Relaxed structures from a DFT study of one K atom on free-standing monolayer 1H-NbS2 with two S vacancies, one in each face and as close as they can be

They can include metastable forms and reference structures, such as a clean host or a free molecule. Learned potentials proposed many of the starting structures, and made any amorphous part.

A slab (KNb16S30), relaxed in rev-vdW-DF2:
47
Lattice="13.3287 0 0 -6.6643 11.543 0 0 0 17" pbc="T T F"
S 3.294 0.026 6.078
S 6.666 0.012 6.065
S 10.026 0.029 6.062
S 1.676 2.833 6.074
S 11.652 2.846 6.062
S 4.993 2.881 6.125
S 8.334 2.884 6.114
S 0.002 5.771 6.087
S 3.348 5.762 6.073
S 6.666 5.778 6.126
S 9.987 5.764 6.065
S -1.664 8.656 6.084
S 1.667 8.656 6.087
S 5.049 8.675 6.074
S 8.289 8.677 6.078
Nb 11.691 0.945 7.546
Nb 1.636 0.935 7.577
Nb 0.004 3.822 7.617
Nb -1.687 6.72 7.646
Nb 1.692 6.718 7.646
Nb -3.337 9.622 7.627
Nb 0.001 9.644 7.646
Nb 3.356 9.629 7.617
Nb 6.672 9.658 7.577
Nb 5.051 0.941 7.661
Nb 8.294 0.95 7.654
Nb 6.678 3.839 7.687
Nb 3.337 3.884 7.66
Nb 9.988 3.885 7.654
Nb 4.969 6.711 7.66
Nb 8.375 6.698 7.661
S 3.222 0.02 9.183
S 10.116 0.021 9.174
S 1.625 2.774 9.186
S 11.704 2.772 9.174
S 4.972 2.869 9.217
S 8.361 2.868 9.22
S 0.002 5.748 9.196
S 3.331 5.772 9.245
S 6.666 5.803 9.217
S -1.677 8.664 9.205
S 1.687 8.667 9.196
S 5.074 8.748 9.186
S 8.258 8.743 9.183
S -3.324 5.767 9.25
S 0.008 11.538 9.25
K 13.085 0.14 10.938

A slab (KNb16S30), relaxed in rev-vdW-DF2:
47
Lattice="13.3287 0 0 -6.6643 11.543 0 0 0 17" pbc="T T F"
S 3.282 0.023 6.074
S 6.653 0.01 6.063
S 10.012 0.026 6.061
S 1.663 2.832 6.07
S 11.638 2.843 6.06
S 4.98 2.878 6.123
S 8.32 2.881 6.112
S -0.012 5.769 6.084
S 3.334 5.761 6.071
S 6.652 5.776 6.124
S 9.972 5.762 6.062
S -1.678 8.654 6.082
S 1.654 8.654 6.086
S 5.035 8.674 6.074
S 8.273 8.676 6.078
Nb 11.677 0.942 7.545
Nb 1.623 0.933 7.57
Nb -0.011 3.82 7.614
Nb -1.701 6.717 7.643
Nb 1.678 6.715 7.644
Nb -3.351 9.619 7.625
Nb -0.013 9.642 7.644
Nb 3.342 9.627 7.618
Nb 6.657 9.657 7.579
Nb 5.037 0.938 7.659
Nb 8.28 0.948 7.653
Nb 6.665 3.838 7.685
Nb 3.324 3.881 7.657
Nb 9.974 3.884 7.651
Nb 4.956 6.708 7.659
Nb 8.361 6.696 7.659
S 3.206 0.017 9.181
S 10.103 0.019 9.174
S 1.611 2.772 9.183
S 11.689 2.772 9.171
S 4.958 2.867 9.214
S 8.347 2.866 9.218
S -0.013 5.745 9.193
S 3.316 5.769 9.243
S 6.652 5.8 9.215
S 9.991 5.764 9.248
S -1.691 8.661 9.203
S 1.672 8.664 9.194
S 5.06 8.744 9.185
S 8.245 8.739 9.182
S -0.006 11.535 9.249
K 13.123 0.232 10.94

A slab (KNb16S30), relaxed in rev-vdW-DF2:
47
Lattice="13.3287 0 0 -6.6643 11.543 0 0 0 17" pbc="T T F"
S 6.657 0.009 5.741
S -3.337 5.784 5.733
S 3.329 5.778 5.744
S 3.252 0.037 5.771
S 10.062 0.04 5.774
S 1.657 2.827 5.781
S 11.667 2.823 5.769
S 4.973 2.888 5.777
S 8.339 2.896 5.788
S 0.002 5.769 5.781
S 6.663 5.807 5.773
S -1.678 8.665 5.772
S 1.673 8.661 5.776
S 5.058 8.703 5.774
S 8.266 8.711 5.772
Nb 1.627 0.955 7.322
Nb 5.026 0.961 7.315
Nb 8.295 0.953 7.306
Nb 11.703 0.966 7.311
Nb -0.006 3.828 7.329
Nb 3.34 3.902 7.334
Nb 6.648 3.869 7.32
Nb 10.002 3.909 7.32
Nb -1.688 6.716 7.329
Nb 1.688 6.723 7.337
Nb 4.964 6.705 7.328
Nb 8.365 6.711 7.326
Nb -3.35 9.634 7.322
Nb 0.003 9.643 7.317
Nb 3.356 9.633 7.315
Nb 6.666 9.658 7.324
S 3.256 0.036 8.874
S 6.65 0.003 8.912
S 10.071 0.029 8.873
S 1.653 2.817 8.881
S 11.666 2.811 8.883
S 4.983 2.88 8.883
S 8.336 2.9 8.867
S -3.336 5.778 8.925
S -0.001 5.766 8.89
S 3.333 5.779 8.927
S 6.664 5.801 8.882
S -1.674 8.668 8.881
S 1.675 8.673 8.888
S 5.054 8.71 8.877
S 8.267 8.713 8.88
K 8.358 0.989 11.267

A slab (KNb16S30), relaxed in rev-vdW-DF2:
47
Lattice="13.3287 0 0 -6.6643 11.543 0 0 0 17" pbc="T T F"
S 3.295 0.022 6.073
S 6.665 0.009 6.063
S 10.025 0.025 6.062
S 1.675 2.833 6.068
S 11.649 2.842 6.06
S 4.992 2.878 6.123
S 8.332 2.879 6.112
S -0.001 5.769 6.084
S 3.346 5.761 6.07
S 6.664 5.775 6.124
S 9.984 5.762 6.062
S -1.666 8.653 6.082
S 1.665 8.654 6.086
S 5.046 8.674 6.074
S 8.285 8.676 6.077
Nb 11.689 0.941 7.547
Nb 1.636 0.933 7.567
Nb 0.001 3.819 7.613
Nb -1.69 6.717 7.643
Nb 1.69 6.715 7.644
Nb -3.34 9.619 7.625
Nb -0.002 9.641 7.645
Nb 3.354 9.626 7.619
Nb 6.669 9.656 7.579
Nb 5.048 0.938 7.659
Nb 8.292 0.947 7.654
Nb 6.677 3.836 7.685
Nb 3.336 3.88 7.656
Nb 9.985 3.883 7.651
Nb 4.967 6.708 7.659
Nb 8.373 6.695 7.659
S 3.216 0.017 9.18
S 10.116 0.018 9.174
S 1.622 2.771 9.181
S 11.701 2.773 9.172
S 4.969 2.866 9.214
S 8.359 2.865 9.218
S -0.001 5.745 9.193
S -3.326 5.764 9.248
S 3.328 5.768 9.242
S 6.663 5.799 9.215
S -1.68 8.66 9.203
S 1.684 8.663 9.195
S 5.072 8.743 9.185
S 8.257 8.739 9.182
S 0.005 11.535 9.25
K -0.138 0.266 10.94

A slab (KNb16S30), relaxed in rev-vdW-DF2:
47
Lattice="13.3287 0 0 -6.6643 11.543 0 0 0 17" pbc="T T F"
K 13.148 0.213 6.061
S -3.315 5.76 7.75
S 0.016 11.531 7.749
S 3.228 0.014 7.817
S 10.126 0.015 7.825
S 1.633 2.768 7.816
S 11.712 2.768 7.827
S 4.98 2.863 7.784
S 8.37 2.862 7.781
S 0.01 5.741 7.805
S 3.339 5.765 7.755
S 6.674 5.796 7.783
S -1.669 8.657 7.795
S 1.695 8.66 7.804
S 5.082 8.741 7.813
S 8.267 8.736 7.816
Nb 5.059 0.934 9.339
Nb 8.302 0.944 9.345
Nb 6.687 3.834 9.313
Nb 3.346 3.877 9.341
Nb 9.996 3.879 9.347
Nb 4.978 6.704 9.34
Nb 8.383 6.692 9.339
Nb 1.646 0.929 9.428
Nb 0.012 3.816 9.385
Nb -1.679 6.713 9.355
Nb 1.7 6.711 9.355
Nb -3.329 9.616 9.373
Nb 0.009 9.638 9.354
Nb 3.364 9.622 9.381
Nb 6.68 9.653 9.42
Nb 11.699 0.938 9.454
S 3.304 0.019 10.924
S 6.675 0.005 10.935
S 10.034 0.022 10.938
S 1.685 2.828 10.928
S 11.66 2.839 10.939
S 5.002 2.874 10.875
S 8.342 2.876 10.886
S 0.01 5.765 10.914
S 3.356 5.757 10.928
S 6.674 5.772 10.875
S 9.995 5.758 10.936
S -1.656 8.65 10.916
S 1.676 8.65 10.912
S 5.057 8.67 10.925
S 8.296 8.672 10.921
